Relaxed point defects in AgInSi2O6 (C2/c)

Each is one defect in a periodic cell, named by the atoms that it adds and removes. Nearby atoms may have rearranged, and its site needn't be the most stable one. Unless it was free, the lattice is the bulk crystal's, which may come from another functional.

Si in place of one O atom (Ag8In8O47Si17, charge -1, atomic moments summing to 0.6 μB), loosely relaxed in r2SCAN:
80
Lattice="-9.9896 0 -0.0101 -1.5693 9.2808 5.1516 1.5693 9.2808 -5.1516" pbc="T T T"
O -7.457 9.516 -4.53
Ag -3.762 7.388 -3.91
In 1.089 8.166 -3.872
Si -5.949 9.711 -3.93
Si -1.678 10.107 -3.863
O -0.479 6.878 -3.484
O -0.132 9.943 -3.372
Si -5.908 11.831 -3.353
O -2.631 9.408 -2.698
O -5.729 8.741 -2.604
O -0.686 13.877 -2.458
O -3.251 3.941 -1.794
O -8.251 8.568 -1.826
O -3.15 13.371 -1.738
O -3.072 7.05 -1.596
O -8.082 11.737 -1.532
Ag -4.531 11.163 -1.429
Si -1.703 3.808 -1.286
In -4.606 5.638 -1.268
Si -6.708 8.358 -1.335
Si -2.526 8.525 -1.302
In -9.572 10.311 -1.346
Si -7.542 13.219 -1.254
Si -1.613 13.199 -1.27
In -4.594 14.926 -1.275
Ag -9.509 15.819 -1.323
Si -7.534 3.916 -1.208
Ag 0.341 6.491 -1.25
O -1.2 2.325 -0.957
O -1.134 11.7 -0.971
O -6.192 16.264 -1.008
O -6.253 6.891 -0.889
O -5.955 3.981 -0.808
O -0.974 8.636 -0.806
O -5.999 13.332 -0.717
O -8.425 4.774 -0.108
O -3.442 9.225 -0.121
O -6.472 0.031 -0.002
O -6.527 9.362 -0.023
O -8.482 13.785 -0.03
O -1.523 4.703 0.092
O -1.477 14.056 0.145
O -9 9.969 0.718
O -3.991 5.294 0.78
O -4.021 14.562 0.789
O -3.841 11.56 0.927
O -3.662 2.331 0.982
O -8.825 7.031 1.003
O -8.889 16.113 0.981
Ag -9.957 2.758 1.11
In -0.424 8.321 1.247
Si -7.434 10.025 1.189
In -5.3 3.629 1.345
Si -2.435 5.414 1.268
Ag -5.323 7.446 1.263
Si -3.316 10.096 1.282
Ag -10.289 12.05 1.298
In -5.409 12.909 1.296
Si -8.326 14.672 1.342
Si -2.478 14.658 1.303
Si -8.289 5.567 1.364
O -1.96 6.919 1.527
O -6.91 11.484 1.577
O -6.735 5.542 1.833
O -1.766 9.987 1.797
O -6.767 14.595 1.83
O -4.249 9.414 2.458
O -9.263 14.008 2.511
O -9.256 4.973 2.597
O -7.287 9.116 2.569
O -2.341 13.745 2.671
O -9.781 8.633 3.263
O -4.66 7.062 3.565
Si -8.231 8.452 3.744
O -9.674 11.723 3.65
Si -4.124 8.531 3.854
In -1.185 10.247 3.879
Ag -6.349 11.142 3.934
O -2.574 8.563 4.333
O -5.016 9.238 5.045

Si in place of one Ag atom (Ag7In8O48Si17, charge +3), loosely relaxed in r2SCAN:
80
Lattice="-9.9896 0 -0.0101 -1.5693 9.2808 5.1516 1.5693 9.2808 -5.1516" pbc="T T T"
O -7.552 10.324 -4.307
Ag -3.814 7.42 -3.875
In -8.809 7.876 -3.881
Si -5.87 10.21 -3.895
Si -1.757 10.211 -3.854
Si 1.175 11.331 -3.87
O -0.462 6.733 -3.454
O -5.355 11.658 -3.543
O -0.077 10.317 -3.435
O -5.804 9.231 -2.594
O -2.503 9.495 -2.602
O -0.796 13.868 -2.504
O -0.722 4.323 -2.401
O -8.347 11.919 -2.386
O -8.262 8.702 -1.988
O -3.247 13.257 -1.798
O -3.149 3.826 -1.661
O -3.104 7.067 -1.724
Si -7.561 13.228 -1.517
Si -6.701 8.496 -1.416
Si -7.511 3.857 -1.273
In -4.608 5.631 -1.347
Ag -9.586 6.434 -1.297
Si -2.533 8.492 -1.279
Ag -4.502 11.134 -1.305
Si -1.687 13.139 -1.323
Ag 0.391 15.715 -1.301
O -6.208 7.009 -1.153
In 0.295 10.201 -1.207
In -4.591 14.908 -1.249
Si -1.639 3.95 -1.078
O -1.148 11.648 -1.068
O -6.051 13.105 -0.935
O -6.094 16.346 -0.873
O -5.952 3.977 -0.797
O -0.97 8.532 -0.773
O -0.849 2.642 -0.215
O -8.477 13.602 -0.195
O -8.402 4.583 -0.09
O -3.44 9.109 -0.051
O -6.693 0.214 0.004
O -6.597 9.383 -0.029
O -3.395 18.511 -0.002
O -1.527 5.036 0.118
O -1.539 13.928 0.132
O -4.052 5.442 0.748
O -9.032 9.967 0.748
O -8.726 7.03 0.83
O -4.041 14.432 0.812
O -3.846 2.377 0.946
O -8.736 16.015 0.858
O -3.819 11.479 0.977
Si -8.246 5.555 1.238
Si -7.459 10.012 1.229
Si -8.269 14.506 1.216
In -5.382 3.766 1.278
Si -2.524 5.556 1.318
Ag -5.386 7.48 1.278
In -10.379 8.205 1.273
Si -3.309 10.011 1.327
Ag -0.391 12.042 1.284
In -5.383 12.804 1.279
Si -2.5 14.505 1.339
O -6.95 11.481 1.578
O -2.044 7.032 1.723
O -6.729 14.432 1.744
O -6.718 5.439 1.807
O -1.736 9.967 1.808
O -9.242 5.031 2.438
O -9.229 13.928 2.424
O -7.326 9.109 2.606
O -4.171 9.381 2.584
O -9.797 8.533 3.328
O -9.619 11.647 3.625
O -4.563 7.01 3.707
Si -8.234 8.491 3.834
In -11.066 10.199 3.766
Ag -6.265 11.135 3.86
Si -4.066 8.495 3.972
O -2.505 8.698 4.544

Si in place of one Ag atom (Ag7In8O48Si17, charge +2, atomic moments summing to 0.6 μB), loosely relaxed in r2SCAN:
80
Lattice="-9.9896 0 -0.0101 -1.5693 9.2808 5.1516 1.5693 9.2808 -5.1516" pbc="T T T"
O -7.586 10.369 -4.305
Ag -3.813 7.474 -3.875
In 1.179 7.97 -3.869
Si -5.928 10.237 -3.884
Si -1.7 10.239 -3.864
Si -8.809 11.548 -3.879
O -0.432 6.769 -3.462
O -5.352 11.665 -3.538
O -0.043 10.37 -3.443
O -5.843 9.268 -2.57
O -2.464 9.488 -2.636
O -0.786 13.84 -2.52
O -8.229 11.727 -2.087
O -8.274 8.637 -1.941
O -3.247 13.272 -1.805
O -3.183 3.837 -1.737
O -3.073 7.08 -1.727
In -4.581 5.638 -1.352
Si -6.707 8.498 -1.393
Si -7.548 13.128 -1.414
Si -7.51 3.861 -1.266
Ag 0.37 6.412 -1.259
Si -2.494 8.508 -1.298
Ag -4.488 11.136 -1.318
Si -1.688 13.143 -1.33
Ag -9.565 15.694 -1.339
Si -1.651 3.848 -1.181
In 0.347 10.25 -1.211
In -4.618 14.918 -1.243
O -6.16 7.029 -1.13
O -1.171 11.652 -1.036
O -6.016 13.118 -0.859
O -6.126 16.359 -0.87
O -5.951 3.991 -0.791
O -0.939 8.563 -0.781
O -0.969 2.447 -0.508
O -8.412 4.557 -0.074
O -3.426 9.134 -0.091
O -8.464 13.612 -0.122
O -6.734 0.206 0.039
O -6.6 9.358 0.013
O -1.535 4.9 0.061
O -1.535 13.977 0.095
O -4.03 5.416 0.731
O -9.03 9.962 0.766
O -4.037 14.479 0.8
O -3.845 2.387 0.942
O -8.773 6.963 0.906
O -8.767 16.05 0.866
O -3.827 11.485 0.978
Si -8.28 14.556 1.249
In -5.384 3.769 1.277
Si -8.283 5.486 1.288
Si -2.484 5.487 1.268
Ag -5.385 7.453 1.278
In -10.379 8.231 1.272
Si -7.465 10.017 1.253
Si -3.304 10.016 1.302
Ag -0.392 12.063 1.285
In -5.385 12.832 1.278
Si -2.489 14.557 1.307
O -1.996 6.964 1.649
O -6.943 11.485 1.579
O -6.737 5.416 1.825
O -1.739 9.961 1.79
O -6.732 14.479 1.757
O -9.233 4.9 2.495
O -4.17 9.355 2.541
O -9.233 13.978 2.461
O -7.342 9.134 2.645
O -2.305 13.613 2.679
O -9.828 8.564 3.335
O -9.596 11.652 3.592
O -4.609 7.03 3.688
In -11.114 10.25 3.767
Si -8.274 8.508 3.852
Si -4.062 8.499 3.948
Ag -6.28 11.136 3.873
O -2.495 8.637 4.495
O -4.926 9.271 5.124

Si in place of one In atom (Ag8In7O48Si17, charge +1), loosely relaxed in r2SCAN:
80
Lattice="-9.9896 0 -0.0101 -1.5693 9.2808 5.1516 1.5693 9.2808 -5.1516" pbc="T T T"
O -7.487 9.975 -4.448
Si -5.92 10.067 -3.982
Ag -3.821 7.449 -3.87
In 1.175 8.266 -3.865
Si -1.717 10.068 -3.76
O -5.339 11.52 -3.651
O -0.431 6.924 -3.571
O -0.151 9.975 -3.294
O -7.654 4.805 -2.641
O -5.76 9.178 -2.588
O -2.523 9.348 -2.502
O -0.733 14.007 -2.498
O -3.218 13.29 -1.853
O -3.252 3.907 -1.809
O -8.243 8.581 -1.837
O -2.913 6.942 -1.571
O -8.057 11.655 -1.582
Si -6.668 8.494 -1.388
Si -1.653 13.226 -1.353
Si -1.681 3.85 -1.335
In -4.562 5.643 -1.316
Ag 0.373 6.494 -1.347
In -9.587 10.27 -1.254
Ag -4.517 11.1 -1.339
Si -7.526 13.13 -1.254
In -4.645 14.923 -1.275
Si -7.555 3.945 -1.237
Ag -9.58 15.773 -1.242
Si -2.445 8.406 -1.149
O -1.152 2.374 -1.008
O -6.109 7.039 -1.035
O -1.084 11.761 -1.002
O -6.296 16.223 -1.02
O -5.956 13.187 -0.781
O -5.989 4.01 -0.738
O -0.913 8.525 -0.459
O -8.475 4.725 -0.092
O -8.435 13.804 -0.053
O -1.52 4.761 0.05
O -3.468 9.054 -0.036
O -6.59 9.387 0.005
O -3.446 18.461 -0.003
O -1.554 14.086 0.052
O -3.946 5.462 0.765
O -9.124 9.684 0.82
O -4.061 14.57 0.765
O -3.733 11.456 0.994
O -8.776 16.205 0.982
O -3.867 2.24 1.061
O -9.108 7.027 1.069
Si -2.367 5.56 1.218
Si -7.517 9.957 1.234
Si -2.502 14.719 1.242
Ag -0.393 2.79 1.286
In -5.388 3.703 1.281
Si -8.409 5.558 1.344
Ag -5.389 7.463 1.281
Si -0.392 8.265 1.285
Si -3.258 9.958 1.326
Ag -0.394 12.115 1.286
In -5.389 12.809 1.281
Si -8.276 14.718 1.319
O -1.668 7.029 1.492
O -7.042 11.455 1.568
O -1.652 9.681 1.741
O -6.83 5.462 1.796
O -6.717 14.569 1.797
O -9.257 4.762 2.513
O -7.308 9.053 2.596
O -4.186 9.387 2.555
O -2.343 13.805 2.615
O -9.865 8.526 3.019
O -4.669 7.04 3.597
O -9.694 11.761 3.564
Si -8.332 8.406 3.709
In -1.19 10.271 3.815
Si -4.109 8.494 3.948
Ag -6.259 11.1 3.901
O -2.534 8.58 4.397
O -8.254 9.348 5.062

In in place of one O atom (Ag8In9O47Si16, charge +1), loosely relaxed in r2SCAN:
80
Lattice="-9.9896 0 -0.0101 -1.5693 9.2808 5.1516 1.5693 9.2808 -5.1516" pbc="T T T"
O -4.921 9.126 -4.976
Ag -3.746 7.295 -3.852
In -8.572 8.359 -3.883
Si -5.97 9.702 -3.84
Si -1.841 9.804 -3.752
O -0.204 6.964 -3.703
O -5.545 11.327 -3.651
O -0.286 9.733 -3.234
O -7.604 4.778 -2.66
O -0.705 13.835 -2.59
O -2.767 9.249 -2.539
O -5.645 9.061 -2.339
O -3.228 4.088 -1.911
O -3.193 13.205 -1.87
O -8.192 8.585 -1.74
O -7.924 11.63 -1.649
Si -1.662 3.998 -1.477
O -3.014 6.929 -1.455
Si -1.628 13.145 -1.393
O -1.317 2.448 -1.334
Si -7.473 3.872 -1.301
In -4.634 5.621 -1.288
Ag 0.378 6.553 -1.316
In -9.569 10.242 -1.263
Ag -4.527 11.067 -1.333
In -4.518 14.944 -1.343
Ag 0.325 15.788 -1.3
Si -6.658 8.433 -1.186
Si -7.439 13.123 -1.246
O -6.179 16.202 -1.203
Si -2.542 8.412 -1.128
O -1.088 11.675 -1.073
O -6.21 6.929 -0.873
O -5.928 3.879 -0.777
O -5.879 13.229 -0.803
O -0.977 8.593 -0.69
O -8.362 4.562 -0.068
O -1.493 4.878 -0.069
O -8.404 13.718 -0.083
O -3.476 9.096 0.038
O -1.473 14.039 -0.021
O -3.49 18.264 -0.019
O -6.518 9.337 0.177
O -3.998 5.207 0.735
O -3.934 14.661 0.692
O -8.997 9.993 0.787
O -8.764 16.112 0.844
O -3.834 11.514 0.918
O -3.998 2.001 1.03
O -8.799 6.942 1.016
Ag -1.805 2.666 1.056
Si -2.36 14.799 1.144
In -9.25 2.594 1.218
Si -2.447 5.47 1.166
In -5.338 12.931 1.237
In -5.429 3.539 1.275
Si -8.218 5.502 1.314
Ag -5.217 7.414 1.294
In -10.366 8.316 1.347
Si -7.446 10.09 1.314
Ag -0.431 12.084 1.265
Si -8.259 14.665 1.267
Si -3.32 10.068 1.37
O -1.962 6.935 1.574
O -6.91 11.572 1.577
O -6.669 5.286 1.771
O -1.753 9.983 1.827
O -6.71 14.602 1.769
O -9.115 4.657 2.447
O -2.247 13.934 2.547
O -4.244 9.427 2.586
O -7.33 9.257 2.732
O -9.812 8.662 3.395
O -4.457 6.978 3.528
O -9.621 11.699 3.521
Si -8.244 8.436 3.827
Ag -5.943 11.12 3.797
Si -4.046 8.474 3.933
In -1.238 10.399 3.874
O -2.504 8.719 4.427

In in place of one O atom (Ag8In9O47Si16, charge +3), loosely relaxed in r2SCAN:
80
Lattice="-9.9896 0 -0.0101 -1.5693 9.2808 5.1516 1.5693 9.2808 -5.1516" pbc="T T T"
O -7.549 10.047 -4.213
Ag -4.317 7.7 -3.973
In -8.766 8.18 -3.859
Si -1.756 10.034 -3.798
O -5.534 11.703 -3.562
O -0.376 6.898 -3.543
O -0.196 9.917 -3.315
Si -6.645 10.691 -3.019
O -2.705 9.518 -2.557
O -0.685 13.804 -2.614
O -5.881 9.415 -2.312
O -3.202 4.006 -1.86
O -3.182 7.094 -1.773
O -8.26 8.528 -1.771
O -7.643 11.435 -1.839
O -3.13 13.237 -1.834
Si -1.644 3.921 -1.382
In -4.604 5.632 -1.373
Si -1.568 13.175 -1.357
O -7.99 2.346 -1.274
Si -2.604 8.485 -1.272
In 0.369 10.183 -1.298
Ag -4.252 11.136 -1.342
Si -7.358 13.038 -1.339
In -4.489 14.909 -1.257
Ag 0.322 15.744 -1.296
Si -7.497 3.892 -1.243
Ag 0.279 6.507 -1.248
Si -6.702 8.451 -1.243
O -6.167 6.977 -1.053
O -6.217 16.119 -1.052
O -0.984 11.722 -1.011
O -1.19 2.447 -0.949
O -1.02 8.533 -0.794
O -5.836 13.151 -0.834
O -5.95 3.967 -0.746
In -6.503 0.834 -0.187
O -8.396 4.825 -0.174
O -8.373 13.543 -0.168
O -1.491 4.907 -0.049
O -3.426 9.088 0.035
O -1.471 14.096 0.005
O -3.452 18.371 0.01
O -6.544 9.315 0.127
O -3.984 5.344 0.697
O -9.029 9.973 0.731
O -3.988 14.579 0.754
O -3.83 2.233 0.949
O -8.882 15.981 0.869
O -3.855 11.522 0.965
Si -2.439 5.473 1.183
In -5.376 12.918 1.246
Si -8.308 14.522 1.206
Si -2.431 14.708 1.213
In -5.304 3.695 1.289
Ag -5.233 7.425 1.253
In -0.583 8.419 1.268
Si -7.46 10.021 1.265
Ag -0.883 2.842 1.36
Si -8.214 5.361 1.359
Si -3.362 10.068 1.373
Ag -0.512 12.058 1.352
O -8.724 6.941 1.548
O -1.943 6.928 1.615
O -6.909 11.461 1.681
O -6.759 14.539 1.72
O -6.672 5.306 1.825
O -1.796 10.056 1.887
O -9.18 4.533 2.389
O -9.207 13.807 2.401
O -7.337 8.97 2.533
O -4.251 9.441 2.604
O -2.253 13.755 2.561
Si -8.384 7.805 2.985
O -9.807 8.565 3.281
O -4.542 7.013 3.546
Ag -5.838 11.175 3.775
Si -4.081 8.486 3.954
In -1.245 10.324 3.979
O -2.514 8.636 4.431

In in place of one O atom (Ag8In9O47Si16, charge +5), loosely relaxed in r2SCAN:
80
Lattice="-9.9896 0 -0.0101 -1.5693 9.2808 5.1516 1.5693 9.2808 -5.1516" pbc="T T T"
O -7.388 9.937 -4.333
Ag -4.176 7.665 -3.997
In -8.751 8.117 -3.884
Si -1.764 9.992 -3.836
O -5.37 11.458 -3.763
O -0.364 6.875 -3.521
O -0.191 9.931 -3.375
Si -6.56 10.586 -3.067
O -2.7 9.536 -2.565
O -0.688 13.815 -2.623
O -5.82 9.313 -2.339
O -7.536 11.398 -1.943
O -3.112 13.191 -1.856
O -3.253 3.992 -1.828
O -3.22 7.137 -1.811
O -8.239 8.55 -1.81
Si -1.687 3.96 -1.358
In -4.621 5.656 -1.378
Si -7.327 12.993 -1.358
Si -1.548 13.166 -1.361
O -8.099 2.426 -1.302
Si -2.608 8.506 -1.269
In 0.361 10.154 -1.322
Ag -4.25 11.123 -1.337
Ag 0.388 15.771 -1.333
Si -7.548 3.987 -1.243
Ag 0.228 6.534 -1.23
Si -6.694 8.443 -1.229
In -4.446 14.867 -1.249
O -6.203 6.964 -0.959
O -0.941 11.716 -1.036
O -1.288 2.49 -0.853
O -6.114 16.203 -0.931
O -1.023 8.545 -0.78
O -5.807 13.117 -0.845
O -6.002 3.986 -0.735
In -6.785 0.991 -0.469
O -8.342 13.44 -0.16
O -8.436 4.884 -0.149
O -1.504 4.977 -0.059
O -3.431 9.081 0.047
O -1.476 14.079 0.006
O -3.523 18.29 0.007
O -6.542 9.373 0.11
O -3.98 5.381 0.698
O -3.929 2.147 0.8
O -9.006 9.961 0.757
O -3.988 14.588 0.769
O -8.872 15.932 0.769
O -3.854 11.519 0.973
Si -2.433 5.512 1.196
Si -8.306 14.481 1.173
Si -2.424 14.687 1.226
In -5.278 3.723 1.274
Ag -5.255 7.428 1.26
In -0.555 8.457 1.289
Si -7.436 10.029 1.285
Ag -0.541 12.056 1.332
In -5.351 12.929 1.257
Ag -0.877 2.876 1.411
Si -8.234 5.393 1.391
Si -3.378 10.059 1.384
O -1.887 6.947 1.675
O -8.722 6.98 1.67
O -6.769 14.521 1.719
O -6.877 11.444 1.813
O -6.695 5.274 1.859
O -1.803 10.042 1.919
O -9.186 4.536 2.407
O -9.24 13.853 2.393
O -7.281 9.016 2.602
O -4.271 9.46 2.627
O -2.28 13.727 2.574
Si -8.311 7.826 3.072
O -4.545 6.989 3.487
O -9.629 8.737 3.48
Ag -5.999 11.231 3.843
Si -4.12 8.457 3.941
In -1.433 10.365 3.999
O -2.555 8.614 4.442

In in place of one O atom (Ag8In9O47Si16, charge -1), loosely relaxed in r2SCAN:
80
Lattice="-9.9896 0 -0.0101 -1.5693 9.2808 5.1516 1.5693 9.2808 -5.1516" pbc="T T T"
O -4.861 9.258 -5.082
O -7.393 9.333 -4.515
Ag -3.637 7.361 -3.925
In 1.066 8.122 -3.855
Si -5.923 9.483 -3.817
Si -1.681 10.114 -3.833
O -0.522 6.887 -3.481
In -6.246 11.85 -3.428
O -0.13 9.926 -3.349
O -2.622 9.393 -2.671
O -5.703 8.457 -2.548
O -0.662 13.902 -2.487
O -3.292 3.998 -1.857
O -8.238 8.544 -1.806
O -3.111 13.399 -1.715
O -3.051 7.036 -1.562
Ag -4.369 11.08 -1.574
O -7.888 11.734 -1.571
Si -1.754 3.803 -1.365
Ag -9.506 15.873 -1.369
In -4.635 5.646 -1.291
Si -6.727 8.252 -1.26
Si -2.499 8.51 -1.268
In -9.487 10.335 -1.347
Si -1.567 13.226 -1.278
In -4.574 14.969 -1.297
Si -7.544 3.964 -1.204
Ag 0.243 6.499 -1.211
Si -7.514 13.267 -1.249
O -1.357 2.275 -1.149
O -1.034 11.74 -0.992
O -6.223 16.255 -1.031
O -5.962 3.971 -0.817
O -6.329 6.784 -0.772
O -0.943 8.657 -0.796
O -5.954 13.339 -0.774
O -8.411 4.852 -0.11
O -3.407 9.208 -0.085
O -1.565 4.666 0.041
O -6.507 9.309 0.002
O -8.479 13.72 -0.028
O -1.438 14.08 0.14
O -8.961 10.004 0.712
O -3.999 5.294 0.773
O -4.01 14.563 0.761
O -3.833 11.56 0.873
O -8.955 16.043 0.905
O -3.643 2.348 1.041
O -8.826 7.1 1.042
Ag -0.376 2.76 1.075
Si -2.438 5.422 1.229
Si -7.4 10.017 1.204
In -5.393 12.912 1.242
Ag -5.212 7.452 1.27
In -0.427 8.394 1.279
Si -3.302 10.118 1.302
Ag -10.338 12.032 1.339
Si -8.344 14.646 1.322
Si -2.469 14.661 1.279
In -5.349 3.638 1.384
Si -8.267 5.643 1.36
O -1.924 6.913 1.468
O -6.86 11.477 1.552
O -6.718 5.618 1.834
O -1.759 10.015 1.84
O -6.783 14.608 1.794
O -4.258 9.425 2.455
O -9.278 14.02 2.507
O -9.226 4.984 2.581
O -7.272 9.156 2.615
O -2.341 13.751 2.644
O -9.764 8.71 3.286
O -4.633 7.094 3.61
O -9.68 11.763 3.679
Si -8.225 8.467 3.77
Si -4.119 8.577 3.87
Ag -6.307 11.186 3.94
In -11.177 10.308 3.989
O -2.575 8.613 4.354
O -5.023 9.275 5.059

In in place of one O atom (Ag8In9O47Si16, charge -3), loosely relaxed in r2SCAN:
80
Lattice="-9.9896 0 -0.0101 -1.5693 9.2808 5.1516 1.5693 9.2808 -5.1516" pbc="T T T"
O -7.37 9.331 -4.448
Ag -3.273 7.356 -3.975
Si -5.822 9.368 -3.91
In 1.099 8.093 -3.846
Si -1.565 10.215 -3.775
In -5.853 11.712 -3.594
O -0.532 6.867 -3.52
O -0.056 9.833 -3.292
O -7.773 5.008 -2.718
O -2.576 9.541 -2.63
O -5.716 8.488 -2.509
O -0.618 13.926 -2.5
O -3.271 4.1 -1.835
O -8.238 8.478 -1.751
O -3.077 13.415 -1.835
O -3.055 7.163 -1.572
O -8.052 11.689 -1.547
Si -1.743 3.817 -1.367
In -4.627 5.771 -1.355
In -4.604 14.838 -1.359
Ag 0.393 15.881 -1.41
O -6.37 15.961 -1.426
Si -7.554 4.11 -1.346
In -9.505 10.28 -1.298
Ag -4.598 11.184 -1.3
Si -7.53 13.174 -1.29
Si -1.557 13.215 -1.339
O -1.383 2.287 -1.157
Ag 0.161 6.519 -1.195
Si -6.708 8.312 -1.217
Si -2.524 8.641 -1.247
O -5.974 4.184 -1.056
O -1.057 11.739 -0.967
Ag -5.698 1.734 -0.791
O -6.253 6.893 -0.654
O -0.969 8.702 -0.743
O -6.016 13.306 -0.69
O -8.425 4.841 -0.151
O -8.49 13.708 -0.063
O -3.452 0.147 -0.035
O -1.485 4.708 0.019
O -3.414 9.288 -0.028
O -6.519 9.376 0.042
O -1.451 14.103 0.068
O -6.436 17.847 0.139
O -3.934 5.336 0.713
O -3.999 14.495 0.723
O -8.902 16.103 0.719
O -8.966 9.945 0.769
O -8.901 7.023 1.035
O -3.822 11.614 1.017
Ag -10.041 2.767 1.074
In -5.097 3.553 1.181
Si -2.386 5.422 1.2
Ag -10.343 12.062 1.238
Si -2.464 14.629 1.245
Si -8.327 14.715 1.22
O -3.234 2.506 1.257
In -0.443 8.4 1.321
Si -7.415 9.994 1.284
In -5.475 12.893 1.34
Si -8.271 5.581 1.351
Ag -5.215 7.418 1.369
Si -3.302 10.153 1.396
O -1.939 6.932 1.47
O -6.704 5.495 1.745
O -6.909 11.443 1.7
O -6.774 14.697 1.715
O -1.766 10.003 1.921
O -9.254 4.819 2.489
O -4.289 9.415 2.489
O -2.323 13.749 2.623
O -7.293 9.057 2.653
O -9.779 8.701 3.317
O -9.707 11.931 3.389
O -4.797 7.181 3.745
Si -8.271 8.217 3.699
Si -4.167 8.64 3.946
In -11.11 10.42 4.073
O -2.611 8.621 4.389

In in place of one O atom (Ag8In9O47Si16, charge +2, atomic moments summing to 0.7 μB), loosely relaxed in r2SCAN:
80
Lattice="-9.9896 0 -0.0101 -1.5693 9.2808 5.1516 1.5693 9.2808 -5.1516" pbc="T T T"
O -4.859 9.244 -5.083
Ag -3.781 7.298 -3.866
Si -5.801 9.883 -3.92
In 1.152 8.169 -3.821
Si -1.855 9.828 -3.793
O -5.4 11.462 -3.622
O -0.408 6.874 -3.542
O -0.286 9.763 -3.285
O -2.773 9.263 -2.577
O -0.708 13.883 -2.564
O -5.663 9.117 -2.476
O -8.189 8.651 -1.863
O -3.186 13.222 -1.86
O -3.223 3.987 -1.847
O -7.959 11.676 -1.63
O -2.995 6.928 -1.486
Si -1.659 3.902 -1.401
Si -1.629 13.182 -1.364
Si -7.474 3.854 -1.298
In -4.607 5.626 -1.304
Ag 0.322 6.484 -1.258
Si -6.653 8.466 -1.312
In -9.58 10.262 -1.285
Ag -4.497 11.096 -1.292
In -4.53 14.925 -1.324
Ag -9.563 15.793 -1.324
Si -2.535 8.419 -1.167
Si -7.46 13.165 -1.223
O -1.209 2.396 -1.08
O -1.075 11.712 -1.065
O -6.177 16.212 -1.14
O -6.197 6.969 -0.99
O -5.928 3.922 -0.786
O -5.902 13.234 -0.784
O -0.967 8.607 -0.739
O -8.423 13.847 -0.101
O -8.384 4.486 -0.036
O -1.49 4.856 -0.031
O -3.459 9.1 0.011
O -1.493 14.074 0.01
O -3.492 18.257 -0.036
O -6.519 9.371 0.057
O -3.986 5.27 0.733
O -8.998 9.972 0.749
O -3.997 14.578 0.723
O -3.959 2.037 0.99
O -8.801 6.92 0.971
O -3.819 11.511 0.965
O -8.779 16.205 0.976
Ag -1.744 2.719 1.228
Si -2.438 5.51 1.18
Si -7.437 10.065 1.239
Si -2.444 14.684 1.207
In -9.18 2.549 1.284
In -5.345 3.622 1.258
Si -8.217 5.487 1.305
Ag -5.3 7.446 1.263
In -10.354 8.317 1.294
Ag -0.418 12.071 1.279
In -5.358 12.898 1.27
Si -8.277 14.717 1.306
Si -3.303 10.051 1.359
O -1.948 6.973 1.567
O -6.935 11.546 1.56
O -6.668 5.322 1.768
O -1.736 9.974 1.828
O -6.724 14.596 1.784
O -9.118 4.652 2.439
O -9.207 14.032 2.486
O -7.298 9.172 2.624
O -4.209 9.409 2.584
O -2.268 13.768 2.563
O -9.787 8.63 3.365
O -4.49 6.963 3.514
O -9.609 11.664 3.58
Si -8.209 8.438 3.775
Ag -6.064 11.091 3.801
Si -4.055 8.448 3.917
In -1.188 10.296 3.865
O -2.501 8.64 4.458

In in place of one O atom (Ag8In9O47Si16, charge +4, atomic moments summing to 0.8 μB), loosely relaxed in r2SCAN:
80
Lattice="-9.9896 0 -0.0101 -1.5693 9.2808 5.1516 1.5693 9.2808 -5.1516" pbc="T T T"
O -7.475 9.991 -4.253
Ag -4.33 7.732 -3.997
In -8.762 8.159 -3.866
Si -1.766 10.014 -3.819
O -5.459 11.587 -3.636
O -0.377 6.898 -3.533
O -0.201 9.931 -3.344
Si -6.609 10.635 -3.026
O -2.716 9.526 -2.57
O -0.683 13.797 -2.624
O -5.852 9.361 -2.309
O -3.207 3.997 -1.852
O -7.594 11.413 -1.876
O -3.211 7.119 -1.807
O -8.256 8.537 -1.779
O -3.121 13.23 -1.835
Si -1.644 3.937 -1.377
In -4.602 5.642 -1.379
Si -1.556 13.175 -1.357
O -7.987 2.349 -1.267
Si -2.611 8.494 -1.279
In 0.364 10.174 -1.311
Ag -4.243 11.136 -1.338
Si -7.345 13.018 -1.347
Ag 0.333 15.748 -1.295
Si -7.499 3.918 -1.24
Ag 0.268 6.518 -1.24
Si -6.706 8.434 -1.225
In -4.482 14.905 -1.249
O -6.188 6.957 -1.015
O -0.974 11.719 -1.019
O -6.186 16.181 -0.982
O -1.197 2.465 -0.921
O -1.027 8.538 -0.793
O -5.823 13.144 -0.844
O -5.954 3.965 -0.735
In -6.614 0.945 -0.295
O -8.402 4.831 -0.164
O -8.359 13.503 -0.167
O -1.484 4.932 -0.055
O -3.431 9.083 0.035
O -1.469 14.1 0.003
O -3.496 18.337 0.003
O -6.553 9.314 0.139
O -3.971 5.359 0.692
O -9.025 9.983 0.737
O -3.985 14.585 0.757
O -3.894 2.189 0.865
O -8.879 15.958 0.851
O -3.854 11.525 0.96
Si -2.425 5.485 1.186
In -5.361 12.929 1.243
Si -8.304 14.499 1.197
Si -2.426 14.708 1.216
In -5.282 3.726 1.297
Ag -5.232 7.427 1.252
In -0.575 8.436 1.272
Si -7.459 10.026 1.279
Ag -0.54 12.059 1.345
Ag -0.872 2.848 1.372
Si -8.217 5.367 1.37
Si -3.374 10.067 1.371
O -1.912 6.931 1.64
O -8.711 6.951 1.597
O -6.883 11.45 1.741
O -6.758 14.533 1.72
O -6.679 5.295 1.843
O -1.805 10.053 1.892
O -9.178 4.523 2.388
O -9.209 13.793 2.397
O -7.348 9.014 2.589
O -4.263 9.455 2.611
O -2.252 13.75 2.561
Si -8.379 7.819 3.022
O -9.78 8.614 3.337
O -4.549 7.007 3.515
Ag -5.889 11.212 3.801
Si -4.104 8.478 3.945
In -1.305 10.323 3.981
O -2.54 8.631 4.437
